Relaxed point defects in Bi2W2O9 (Pbcn)

Each is one defect in a periodic cell, named by the atoms that it adds and removes. Nearby atoms may have rearranged, and its site needn't be the most stable one. Unless it was free, the lattice is the bulk crystal's, which may come from another functional.

One interstitial Bi atom (Bi33O144W32, charge +4, atomic moments summing to 0.9 μB), loosely relaxed in r2SCAN:
209
Lattice="0 0 10.9158 0 -10.8713 5.4579 23.8416 0 0" pbc="T T T"
W 13.667 -1.536 1.066
O 15.556 -0.997 1.294
O 11.894 -1.736 1.362
O 8.221 -1.011 1.554
W 9.986 -1.368 1.827
Bi 4.688 -1.453 1.934
O 17.903 -2.711 2.241
O 22.206 -2.505 2.267
O 18.304 -0.083 2.517
O 21.832 -5.255 2.663
O 14.051 -2.532 2.724
O 2.08 -0.199 2.707
O 9.8 -2.882 2.769
O 10.341 -5.653 3.149
O 1.619 -2.968 3.125
O 10.313 -0.215 3.132
O 5.937 -5.476 3.172
O 5.963 -2.754 3.17
O 5.934 -0.036 3.173
Bi 16.591 -6.674 3.489
Bi 19.182 -3.968 3.487
Bi 16.732 -1.243 3.521
W 22.085 -6.756 3.609
W 22.021 -1.345 3.598
W 13.701 -4.062 3.695
O 20.245 -7.04 3.942
O 15.488 -4.504 4.005
O 20.248 -1.768 4.021
O 23.832 -1.062 4.017
O 0.038 -6.489 4.059
O 11.903 -3.704 4.094
O 3.66 -7.17 4.211
O 8.271 -4.427 4.218
O 3.625 -1.702 4.212
W 1.881 -6.78 4.528
W 1.835 -1.339 4.519
W 10.052 -4.056 4.556
Bi 7.213 -6.681 4.658
Bi 4.681 -3.961 4.662
Bi 7.224 -1.257 4.667
O 22.255 -8.393 5.026
O 18.055 -8.012 4.971
O 17.935 -5.39 4.965
O 22.315 -2.972 5.012
O 17.893 -2.731 4.981
O 13.369 -5.565 5.096
O 13.522 -0.172 5.133
O 17.957 -0.002 5.075
O 13.803 -8.203 5.416
O 21.776 -5.626 5.408
O 14.044 -2.861 5.424
O 21.767 -0.175 5.386
O 2.093 -10.704 5.456
O 9.801 -8.016 5.533
O 2.131 -5.277 5.476
O 9.806 -2.557 5.509
O 1.604 -7.943 5.839
O 1.576 -2.496 5.836
O 5.936 -10.828 5.896
O 10.297 -10.687 5.86
O 5.967 -8.112 5.898
O 5.93 -5.386 5.9
O 10.303 -5.222 5.866
O 5.967 -2.672 5.9
Bi 19.392 -6.624 6.092
Bi 16.603 -4.154 6.223
Bi 19.248 -1.513 6.22
W 22.044 -9.573 6.331
W 22.079 -4.101 6.342
Bi 18.033 -9.582 6.384
W 13.759 -1.391 6.42
Bi 15.07 -9.699 6.455
O 20.114 -9.177 6.49
W 13.624 -6.655 6.454
O 15.451 -6.407 6.705
O 20.235 -3.744 6.652
O 23.812 -9.828 6.759
O 0.021 -4.425 6.802
O 11.933 -1.666 6.828
O 15.559 -0.996 6.764
O 3.644 -9.176 6.95
O 11.858 -7.088 6.891
O 3.642 -3.694 6.932
O 8.239 -6.429 6.966
O 8.283 -1.007 6.96
W 1.867 -9.549 7.237
W 10.012 -6.812 7.31
W 1.867 -4.101 7.255
W 10.073 -1.386 7.281
Bi 7.199 -9.602 7.382
Bi 4.688 -6.887 7.389
Bi 7.221 -4.174 7.392
Bi 4.678 -1.459 7.376
O 22.112 -7.986 7.75
O 17.87 -5.381 7.678
O 17.903 -2.659 7.72
O 22.311 -2.497 7.715
O 13.4 -5.188 7.802
O 13.499 -10.643 7.886
O 18.167 -8.052 7.907
O 21.682 -10.717 8.101
O 13.987 -8.029 8.149
O 21.73 -5.292 8.127
O 2.142 -5.611 8.19
O 9.823 -2.896 8.227
O 14.022 -2.547 8.181
O 2.123 -0.186 8.182
O 9.768 -8.323 8.257
O 1.591 -8.418 8.565
O 5.969 -8.187 8.627
O 10.293 -5.654 8.617
O 5.937 -5.473 8.629
O 1.587 -2.958 8.578
O 5.966 -2.749 8.628
O 10.309 -0.232 8.603
O 5.939 -0.043 8.624
Bi 16.656 -6.692 8.944
Bi 19.204 -4.018 8.895
Bi 16.739 -1.224 8.973
W 22.046 -6.787 9.074
W 13.716 -4.035 9.134
W 22.065 -1.365 9.054
W 13.714 -9.444 9.29
O 15.557 -9.85 9.429
Bi 19.366 -9.331 9.397
O 0.027 -6.527 9.415
O 15.498 -4.493 9.422
O 20.295 -1.89 9.411
O 0.009 -1.041 9.489
O 11.897 -9.19 9.591
O 20.265 -7.125 9.569
O 11.906 -3.739 9.585
O 8.25 -9.885 9.707
O 3.631 -7.181 9.656
O 8.264 -4.417 9.688
O 3.639 -1.723 9.658
W 10.022 -9.491 10.025
W 1.853 -6.792 9.971
W 10.05 -4.042 10.019
W 1.859 -1.347 9.976
Bi 4.695 -9.411 10.109
Bi 7.222 -6.675 10.122
Bi 4.679 -3.97 10.121
Bi 7.191 -1.271 10.09
O 18.315 -0.158 10.318
O 17.869 -5.5 10.447
O 17.934 -2.823 10.426
O 22.349 -8.423 10.471
O 17.905 -8.165 10.543
O 13.46 -5.627 10.548
O 22.331 -2.959 10.498
O 21.743 -0.195 10.834
O 13.533 -0.106 10.78
O 2.074 -10.699 10.918
O 14.035 -8.278 10.898
O 21.907 -5.646 10.851
O 2.101 -5.291 10.924
O 14.009 -2.893 10.891
O 9.783 -7.996 10.985
O 9.778 -2.541 10.976
O 10.316 -10.658 11.323
O 1.575 -7.948 11.288
O 10.309 -5.209 11.329
O 5.963 -2.671 11.349
O 1.605 -2.497 11.298
O 5.943 -10.829 11.36
O 5.978 -8.113 11.352
O 5.936 -5.391 11.361
Bi 19.443 -1.77 11.619
Bi 16.62 -9.612 11.72
Bi 19.175 -6.766 11.738
Bi 16.614 -4.164 11.675
W 22.095 -9.559 11.799
W 22.116 -4.148 11.795
W 13.704 -6.764 11.873
O 20.218 -9.123 12.024
O 20.228 -3.875 12.051
O 15.495 -6.374 12.235
O 0.004 -9.861 12.295
O 11.904 -7.111 12.287
O 0.057 -4.391 12.271
O 3.651 -9.161 12.387
O 8.272 -6.42 12.438
O 3.665 -3.722 12.378
W 1.88 -9.54 12.71
W 1.893 -4.109 12.721
Bi 7.225 -9.62 12.833
Bi 4.698 -6.896 12.844
W 10.052 -6.807 12.753
Bi 7.218 -4.175 12.851
O 17.941 -10.768 13.184
O 17.884 -8.06 13.172
O 22.237 -7.955 13.222
O 17.858 -5.365 13.183
O 13.511 -10.683 13.296
O 13.426 -5.188 13.274
O 21.667 -10.733 13.573
O 13.996 -7.988 13.606
O 9.793 -8.314 13.706
O 2.15 -5.626 13.655
O 1.611 -8.394 14.031
O 5.977 -8.198 14.083
Bi 19.364 -9.331 14.164
W 13.653 -9.462 14.548
O 11.873 -9.229 14.976
O 8.25 -9.868 15.15
O 15.453 -9.8 15.103
W 10.02 -9.505 15.472
Bi 4.696 -9.409 15.562

One interstitial Bi atom (Bi33O144W32, charge +2, atomic moments summing to 0.9 μB), loosely relaxed in r2SCAN:
209
Lattice="0 0 10.9158 0 -10.8713 5.4579 23.8416 0 0" pbc="T T T"
Bi 19.204 -1.483 0.784
W 13.842 -1.451 1.068
O 15.628 -1.058 1.216
O 11.912 -1.564 1.349
O 8.243 -1.051 1.457
W 10.035 -1.423 1.74
Bi 4.634 -1.476 1.944
O 17.91 -2.689 2.299
O 22.275 -2.49 2.326
O 14.018 -2.64 2.616
O 21.74 -5.267 2.711
O 9.836 -2.908 2.725
O 2.097 -0.185 2.748
O 10.307 -0.199 3.014
O 10.329 -5.692 3.083
O 1.565 -2.961 3.133
O 5.905 -5.484 3.155
O 5.94 -2.771 3.162
O 5.916 -0.051 3.155
Bi 16.67 -6.692 3.545
Bi 19.232 -3.98 3.505
W 22.018 -6.78 3.649
Bi 16.701 -1.269 3.565
W 22.02 -1.344 3.649
W 13.778 -4.093 3.753
O 20.221 -7.18 3.972
O 15.582 -4.439 3.979
O 20.222 -1.742 3.976
O 23.838 -6.478 4.106
O 11.917 -3.81 4.087
O -0.002 -1.043 4.105
O 3.617 -7.171 4.186
O 8.289 -4.449 4.162
O 3.619 -1.738 4.192
W 1.824 -6.775 4.536
W 10.074 -4.064 4.498
W 1.825 -1.339 4.537
Bi 7.159 -6.683 4.634
Bi 4.634 -3.956 4.669
Bi 7.19 -1.258 4.65
O 17.902 -8.216 5.039
O 17.946 -5.487 5.027
O 17.914 -2.766 5.022
O 17.948 -0.066 5.048
O 22.256 -8.388 5.061
O 13.572 -5.624 5.12
O 22.258 -2.952 5.062
O 13.555 -0.115 5.176
O 14.031 -2.799 5.334
O 9.744 -7.995 5.403
O 21.722 -5.61 5.43
O 21.725 -0.175 5.432
O 2.119 -10.715 5.486
O 2.114 -5.277 5.485
O 9.814 -2.578 5.462
O 13.92 -8.353 5.557
O 10.224 -10.64 5.739
O 10.313 -5.249 5.814
O 5.901 -10.835 5.879
O 5.937 -8.107 5.882
O 1.586 -7.938 5.853
O 5.911 -5.38 5.886
O 5.938 -2.666 5.892
O 1.585 -2.501 5.853
Bi 16.661 -9.635 6.281
Bi 19.207 -6.922 6.252
Bi 16.698 -4.177 6.27
Bi 19.233 -1.482 6.251
W 22.022 -9.549 6.38
W 22.02 -4.114 6.379
W 13.835 -6.703 6.527
W 13.774 -1.39 6.46
Bi 12.148 -9.507 6.651
O 20.225 -9.146 6.73
O 15.631 -6.489 6.681
O 20.223 -3.708 6.725
O 0.001 -9.845 6.808
O 11.89 -7.154 6.779
O -0.001 -4.411 6.809
O 11.912 -1.65 6.788
O 15.566 -0.991 6.761
O 3.622 -9.145 6.949
O 8.239 -6.422 6.937
O 3.62 -3.714 6.948
O 8.285 -0.996 6.879
W 10.022 -6.767 7.209
W 10.072 -1.38 7.212
W 1.829 -9.542 7.267
W 1.825 -4.109 7.268
Bi 7.194 -9.636 7.377
Bi 4.642 -6.91 7.394
Bi 7.174 -4.171 7.381
Bi 4.608 -1.479 7.399
O 17.906 -2.683 7.748
O 17.947 -10.841 7.765
O 17.914 -8.119 7.768
O 22.278 -7.925 7.783
O 17.939 -5.397 7.76
O 13.529 -5.293 7.829
O 22.277 -2.489 7.783
O 13.639 -10.706 7.924
O 9.832 -8.348 8.083
O 14.014 -2.638 8.064
O 21.745 -10.702 8.169
O 14.006 -8.043 8.173
O 2.095 -5.622 8.205
O 21.741 -5.266 8.168
O 9.82 -2.872 8.189
O 2.098 -0.184 8.206
O 10.302 -0.183 8.512
O 1.563 -8.398 8.59
O 5.945 -8.208 8.611
O 10.317 -5.67 8.554
O 5.913 -5.481 8.618
O 1.56 -2.963 8.589
O 5.922 -2.769 8.624
O 5.885 -0.056 8.596
Bi 19.227 -9.41 8.971
Bi 16.707 -6.707 9.037
Bi 19.225 -3.971 8.969
Bi 16.662 -1.276 9
W 22.019 -6.779 9.105
W 22.019 -1.344 9.106
W 13.779 -4.062 9.183
W 13.88 -9.454 9.374
O 11.917 -9.241 9.397
O 20.223 -7.178 9.432
O 15.572 -4.433 9.439
O 20.219 -1.739 9.424
O 15.662 -9.843 9.484
O 11.915 -3.805 9.508
O 8.289 -9.863 9.611
O 3.619 -7.176 9.648
O -0.002 -6.477 9.563
O 8.288 -4.439 9.634
O 3.614 -1.748 9.644
O -0.001 -1.042 9.563
W 10.083 -9.495 9.926
W 10.077 -4.056 9.949
W 1.825 -6.776 9.993
W 1.824 -1.341 9.995
Bi 4.631 -9.397 10.098
Bi 7.189 -6.684 10.104
Bi 4.627 -3.981 10.13
Bi 7.149 -1.274 10.097
O 22.258 -8.387 10.519
O 17.917 -8.207 10.497
O 17.946 -5.498 10.494
O 22.255 -2.951 10.518
O 17.907 -2.78 10.478
O 17.923 -0.059 10.488
O 13.542 -5.6 10.58
O 13.469 -0.086 10.736
O 14.01 -2.797 10.79
O 2.114 -10.713 10.943
O 14.028 -8.263 10.889
O 9.844 -7.985 10.87
O 21.725 -5.61 10.888
O 2.115 -5.278 10.942
O 9.83 -2.56 10.915
O 21.722 -0.175 10.889
O 10.34 -10.66 11.231
O 5.901 -10.827 11.323
O 5.932 -8.113 11.337
O 1.584 -7.936 11.311
O 5.916 -5.395 11.345
O 10.327 -5.226 11.272
O 5.93 -2.683 11.345
O 1.583 -2.502 11.312
Bi 19.229 -6.93 11.717
Bi 16.682 -4.195 11.733
Bi 16.698 -9.633 11.771
W 22.022 -9.547 11.838
W 22.02 -4.112 11.837
W 13.763 -6.723 11.951
O 20.226 -9.146 12.188
O 15.579 -6.458 12.211
O 20.223 -3.709 12.184
O 0.001 -9.844 12.268
O 11.913 -7.11 12.25
O -0.001 -4.408 12.268
O 3.62 -9.144 12.4
O 8.286 -6.441 12.35
O 3.62 -3.714 12.405
W 10.08 -6.795 12.644
W 1.828 -9.541 12.725
W 1.826 -4.106 12.726
Bi 7.135 -9.624 12.782
Bi 7.182 -4.185 12.837
Bi 4.62 -6.91 12.853
O 17.943 -10.84 13.232
O 17.916 -8.121 13.226
O 22.278 -7.924 13.241
O 17.941 -5.401 13.213
O 13.519 -5.269 13.303
O 13.492 -10.712 13.366
O 21.746 -10.701 13.626
O 9.808 -8.359 13.588
O 13.982 -8.026 13.637
O 2.092 -5.621 13.662
O 1.564 -8.397 14.048
O 5.928 -8.2 14.063
Bi 19.219 -9.41 14.453
W 13.776 -9.506 14.632
O 15.555 -9.857 14.938
O 8.174 -9.869 15.061
O 11.888 -9.205 15.146
W 9.929 -9.446 15.262
Bi 4.639 -9.402 15.579

One interstitial W atom (Bi32O144W33, charge +6), loosely relaxed in r2SCAN:
209
Lattice="0 0 10.9158 0 -10.8713 5.4579 23.8416 0 0" pbc="T T T"
W 13.662 -1.477 0.958
O 15.553 -1.002 1.187
O 11.923 -1.678 1.425
O 8.237 -1.032 1.533
W 10.005 -1.373 1.83
Bi 4.704 -1.466 1.92
O 17.871 -2.611 2.249
O 22.173 -2.533 2.317
O 14.08 -2.495 2.724
O 2.143 -0.208 2.715
O 9.823 -2.883 2.781
O 10.347 -5.644 3.142
O 1.606 -2.964 3.1
O 10.299 -0.206 3.131
O 5.962 -5.477 3.162
O 5.976 -2.764 3.163
O 5.949 -0.043 3.164
Bi 16.518 -6.617 3.453
Bi 19.146 -3.888 3.469
Bi 16.651 -1.19 3.495
W 22.033 -6.78 3.641
W 22.011 -1.342 3.621
W 13.714 -4.017 3.655
O 23.836 -6.535 4.021
O 15.515 -4.491 3.992
O 20.202 -1.711 4.009
O 23.827 -1.078 4.011
O 20.204 -7.109 4.055
O 11.939 -3.717 4.113
O 3.649 -7.136 4.187
O 8.288 -4.423 4.233
O 3.628 -1.741 4.218
W 1.868 -6.803 4.503
W 1.843 -1.366 4.512
Bi 7.251 -6.682 4.647
W 10.068 -4.058 4.559
Bi 4.704 -3.979 4.636
Bi 7.231 -1.268 4.65
O 13.428 -5.67 5.035
O 17.931 -5.373 4.952
O 17.802 -2.709 4.957
O 13.539 -0.249 5.046
O 22.317 -8.395 5.104
O 22.251 -2.937 5.065
O 17.905 -0.012 5.09
O 17.872 -8.086 5.344
O 2.131 -10.732 5.448
O 21.767 -5.622 5.399
O 21.764 -0.171 5.397
O 13.903 -8.344 5.531
O 9.801 -8.013 5.535
O 2.06 -5.301 5.465
O 14.086 -2.891 5.456
O 9.836 -2.562 5.52
O 1.645 -7.992 5.81
O 1.57 -2.529 5.822
O 5.95 -10.839 5.881
O 10.3 -10.685 5.853
O 6.006 -8.114 5.882
O 5.959 -5.395 5.894
O 10.324 -5.233 5.86
O 5.979 -2.686 5.888
Bi 19.422 -6.335 6.15
Bi 16.524 -4.158 6.189
Bi 19.166 -1.549 6.222
Bi 15.436 -9.709 6.329
W 22.221 -9.607 6.385
O 20.176 -9.274 6.446
W 13.658 -6.702 6.433
W 22.064 -4.104 6.369
W 13.736 -1.388 6.389
W 18.414 -9.41 6.497
O 20.118 -3.916 6.589
O 15.485 -6.392 6.715
O 0.087 -9.899 6.767
O 23.815 -4.411 6.809
O 11.958 -1.674 6.832
O 15.556 -0.949 6.787
O 11.898 -7.092 6.875
O 3.643 -3.742 6.929
O 3.748 -9.206 6.957
O 8.262 -6.43 6.969
O 8.293 -1.012 6.962
W 1.992 -9.562 7.23
W 1.874 -4.122 7.238
W 10.034 -6.81 7.303
W 10.073 -1.375 7.28
Bi 7.215 -9.614 7.362
Bi 4.741 -6.873 7.366
Bi 7.24 -4.168 7.374
Bi 4.695 -1.469 7.361
O 13.676 -10.498 7.718
O 17.874 -5.389 7.691
O 13.443 -5.16 7.743
O 17.816 -2.679 7.707
O 18.031 -10.724 7.818
O 22.09 -8.069 7.795
O 22.136 -2.56 7.766
O 18.116 -8.18 7.918
O 21.709 -10.718 8.097
O 21.678 -5.36 8.108
O 14.05 -7.921 8.24
O 2.098 -5.636 8.177
O 9.845 -2.878 8.237
O 14.073 -2.532 8.206
O 2.13 -0.194 8.174
O 9.808 -8.319 8.256
O 1.651 -8.421 8.534
O 5.998 -8.186 8.617
O 10.312 -5.647 8.607
O 5.967 -5.475 8.619
O 1.587 -2.976 8.554
O 5.974 -2.758 8.618
O 10.324 -0.207 8.59
O 5.945 -0.047 8.613
Bi 16.604 -6.647 8.929
Bi 19.134 -3.96 8.932
Bi 16.591 -1.219 8.903
W 22.023 -6.822 9.097
W 13.715 -4.043 9.111
W 22.027 -1.365 9.092
W 13.748 -9.408 9.21
O 23.831 -6.581 9.408
O 15.518 -4.53 9.424
O 23.834 -1.083 9.425
O 15.577 -9.831 9.533
O 11.947 -9.237 9.536
O 11.93 -3.757 9.548
O 20.213 -1.758 9.477
Bi 19.37 -9.323 9.626
O 20.232 -7.181 9.604
O 3.629 -1.762 9.642
O 8.272 -9.865 9.733
O 3.642 -7.144 9.674
O 8.283 -4.407 9.703
W 10.046 -9.499 10.016
W 1.858 -6.806 9.957
W 10.065 -4.049 10.018
W 1.862 -1.365 9.953
Bi 4.727 -9.41 10.09
Bi 7.25 -6.685 10.109
Bi 4.695 -3.99 10.104
Bi 7.206 -1.285 10.084
O 17.86 -5.437 10.443
O 17.875 -2.727 10.425
O 22.314 -8.411 10.541
O 13.482 -5.681 10.515
O 22.272 -2.933 10.52
O 17.871 -8.131 10.608
O 13.464 -0.237 10.587
O 21.838 -5.614 10.829
O 2.077 -10.728 10.92
O 14.031 -8.316 10.946
O 2.033 -5.303 10.914
O 14.001 -2.941 10.909
O 21.831 -0.195 10.862
O 9.854 -8 10.98
O 9.84 -2.549 10.985
O 5.952 -10.839 11.348
O 10.344 -10.669 11.313
O 6.004 -8.118 11.342
O 1.584 -7.985 11.26
O 10.338 -5.221 11.318
O 5.969 -2.686 11.341
O 1.577 -2.513 11.269
O 5.96 -5.4 11.352
Bi 16.539 -4.128 11.645
Bi 19.361 -1.724 11.644
Bi 16.521 -9.608 11.708
W 22.115 -9.583 11.845
Bi 19.124 -6.693 11.78
W 22.074 -4.138 11.808
W 13.704 -6.783 11.871
O 20.14 -9.193 12.004
O 20.17 -3.791 12.058
O 15.518 -6.37 12.249
O 0.005 -9.878 12.296
O 11.931 -7.108 12.32
O 23.839 -4.384 12.273
O 3.677 -9.176 12.387
O 8.291 -6.423 12.419
O 3.64 -3.747 12.361
W 1.915 -9.551 12.69
W 1.868 -4.115 12.701
Bi 7.233 -9.619 12.811
Bi 4.724 -6.884 12.824
W 10.062 -6.806 12.752
Bi 7.239 -4.176 12.833
O 17.922 -10.799 13.239
O 13.484 -10.606 13.223
O 17.814 -5.303 13.17
O 13.459 -5.139 13.23
O 17.902 -8.012 13.267
O 22.133 -8.031 13.283
O 21.651 -10.742 13.583
O 2.095 -5.629 13.639
O 21.73 -5.317 13.557
O 9.795 -8.309 13.708
O 14.02 -7.955 13.678
O 1.617 -8.402 14.003
Bi 19.353 -9.351 14.105
O 5.998 -8.192 14.066
W 13.62 -9.464 14.551
O 11.876 -9.18 14.993
O 15.445 -9.885 15.064
O 8.245 -9.869 15.157
W 10.007 -9.503 15.474
Bi 4.742 -9.413 15.527
O 18 -10.703 16.129

O in place of one Bi atom (Bi31O145W32, charge +1), loosely relaxed in r2SCAN:
208
Lattice="0 0 10.9158 0 -10.8713 5.4579 23.8416 0 0" pbc="T T T"
O 5.942 -0.02 0.502
Bi 19.15 -1.465 0.744
W 13.762 -1.373 0.903
O 15.538 -0.965 1.218
O 11.911 -1.685 1.363
O 8.293 -0.86 1.479
W 10.125 -1.347 1.797
Bi 4.614 -1.43 2.023
O 17.871 -2.667 2.251
O 22.268 -2.493 2.326
O 21.733 -5.28 2.705
O 9.794 -2.843 2.734
O 14.031 -2.544 2.677
O 2.107 -0.171 2.747
O 10.366 -5.672 3.137
O 1.577 -2.937 3.128
O 10.356 -0.209 3.13
O 5.918 -5.435 3.179
O 5.956 -2.688 3.231
Bi 16.622 -6.691 3.483
Bi 19.156 -3.973 3.48
Bi 16.616 -1.246 3.485
W 22.023 -6.789 3.645
W 13.754 -4.05 3.626
W 22.01 -1.345 3.649
O 15.537 -4.449 3.949
O 20.234 -7.194 3.967
O 20.217 -1.742 3.968
O 0.021 -6.482 4.087
O 11.912 -3.723 4.052
O -0.001 -1.031 4.103
O 3.628 -7.181 4.165
O 8.317 -4.414 4.186
O 3.619 -1.734 4.213
W 1.839 -6.773 4.545
W 10.101 -4.019 4.53
W 1.822 -1.329 4.541
Bi 7.261 -6.691 4.725
Bi 4.669 -4.006 4.737
Bi 7.175 -1.164 4.701
Bi 4.68 -9.334 4.783
O 17.878 -8.206 4.976
O 17.891 -5.497 4.979
O 17.868 -2.776 4.975
O 17.884 -0.065 4.983
O 22.287 -8.388 5.056
O 13.482 -5.638 5.051
O 22.273 -2.952 5.062
O 13.485 -0.209 5.051
O 14.022 -8.303 5.404
O 21.747 -5.615 5.423
O 14.019 -2.871 5.403
O 21.725 -0.18 5.433
O 2.072 -10.726 5.467
O 9.77 -7.997 5.469
O 2.123 -5.272 5.49
O 9.796 -2.523 5.479
O 6.223 -8.29 5.817
O 10.361 -5.174 5.848
O 10.386 -10.637 5.853
O 1.594 -7.935 5.853
O 6.021 -5.312 5.865
O 1.569 -2.465 5.861
O 5.992 -2.667 5.958
Bi 16.612 -9.622 6.209
Bi 19.179 -6.923 6.201
Bi 16.605 -4.201 6.21
Bi 19.164 -1.488 6.198
W 22.047 -9.545 6.378
W 13.733 -6.809 6.36
W 22.022 -4.115 6.377
W 13.736 -1.378 6.363
O 20.233 -9.142 6.699
O 15.52 -6.406 6.699
O 20.222 -3.711 6.69
O 15.524 -0.982 6.7
O 0.014 -9.806 6.842
O 11.895 -7.116 6.786
O 0.01 -4.42 6.827
O 11.899 -1.681 6.798
O 3.638 -9.224 6.884
O 8.306 -6.365 6.893
O 3.611 -3.685 6.925
O 8.28 -0.992 6.948
Bi 7.224 -9.717 7.318
W 1.881 -9.511 7.273
W 10.083 -6.802 7.254
W 1.844 -4.155 7.291
Bi 7.231 -4.121 7.264
W 10.081 -1.388 7.264
Bi 4.628 -1.543 7.489
O 17.887 -10.819 7.703
O 17.881 -8.101 7.701
O 17.887 -5.388 7.705
O 17.867 -2.673 7.703
O 13.464 -10.64 7.771
O 22.258 -7.918 7.773
O 13.444 -5.201 7.774
O 22.257 -2.493 7.782
O 5.56 -6.889 7.887
O 13.995 -7.975 8.145
O 13.991 -2.542 8.147
O 21.741 -10.705 8.168
O 9.774 -8.318 8.181
O 21.719 -5.263 8.162
O 9.786 -2.897 8.212
O 2.152 -0.185 8.198
O 2.135 -5.622 8.261
O 1.655 -8.368 8.618
O 5.957 -7.977 8.565
O 5.902 -5.766 8.588
O 10.341 -5.674 8.592
O 1.579 -2.973 8.59
O 10.362 -0.239 8.579
O 5.883 -10.787 8.662
O 5.931 -2.932 8.653
O 5.941 -0.131 8.693
Bi 19.188 -9.389 8.91
Bi 16.606 -6.686 8.929
Bi 19.162 -3.97 8.92
Bi 16.599 -1.253 8.929
W 13.741 -9.487 9.088
W 22.029 -6.772 9.098
W 13.732 -4.053 9.09
W 21.996 -1.344 9.101
O 15.528 -9.879 9.389
O 20.22 -7.196 9.449
O 15.518 -4.454 9.391
O 20.209 -1.743 9.428
O 11.895 -9.169 9.549
O 23.822 -6.487 9.537
O 0.001 -1.043 9.508
O 11.893 -3.746 9.57
O 8.29 -9.872 9.654
O 8.283 -4.501 9.696
O 3.619 -1.811 9.712
W 10.081 -9.473 9.99
O 3.616 -7.201 9.975
W 1.843 -6.794 10.042
W 10.074 -4.044 10.003
W 1.795 -1.352 9.991
Bi 7.209 -1.319 10.151
Bi 4.54 -9.338 10.313
Bi 4.565 -3.949 10.273
O 17.875 -8.213 10.431
Bi 7.452 -6.657 10.399
O 17.888 -5.49 10.429
O 17.872 -2.771 10.438
O 17.883 -0.052 10.434
O 22.279 -8.404 10.52
O 13.487 -5.654 10.516
O 22.267 -2.947 10.523
O 13.48 -0.212 10.509
O 2.149 -10.668 10.921
O 14.019 -8.314 10.866
O 9.762 -7.953 10.935
O 21.722 -5.604 10.888
O 14.021 -2.87 10.865
O 21.757 -0.177 10.886
O 2.062 -5.244 10.955
O 9.754 -2.542 10.954
O 10.325 -10.619 11.315
O 10.343 -5.205 11.322
O 1.515 -2.494 11.314
O 5.848 -10.829 11.424
O 6.024 -8.115 11.354
O 1.449 -7.922 11.357
O 5.996 -5.363 11.358
O 5.906 -2.667 11.408
Bi 19.174 -6.916 11.632
Bi 16.618 -9.623 11.668
Bi 16.623 -4.182 11.666
W 21.998 -9.549 11.836
W 13.777 -6.815 11.823
W 21.988 -4.104 11.837
O 20.216 -9.135 12.148
O 15.554 -6.427 12.126
O 20.207 -3.703 12.159
O -0.002 -9.905 12.305
O 3.607 -9.101 12.347
O 11.913 -7.137 12.275
O 23.822 -4.413 12.317
O 8.294 -6.384 12.422
O 3.603 -3.666 12.36
W 1.786 -9.555 12.723
W 10.142 -6.821 12.735
W 1.783 -4.101 12.725
Bi 7.206 -9.668 12.939
Bi 4.685 -6.876 12.896
Bi 7.213 -4.121 12.929
O 17.882 -10.825 13.164
O 13.468 -10.633 13.228
O 17.874 -8.111 13.164
O 22.291 -7.939 13.238
O 17.882 -5.377 13.169
O 13.489 -5.212 13.228
O 21.713 -10.703 13.623
O 14.023 -7.974 13.599
O 9.796 -8.323 13.66
O 2.121 -5.592 13.67
O 1.577 -8.414 14.053
O 5.959 -8.188 14.076
Bi 19.157 -9.407 14.394
W 13.745 -9.485 14.545
O 15.53 -9.892 14.862
O 11.909 -9.171 14.993
O 8.311 -9.959 15.126
W 10.094 -9.494 15.442
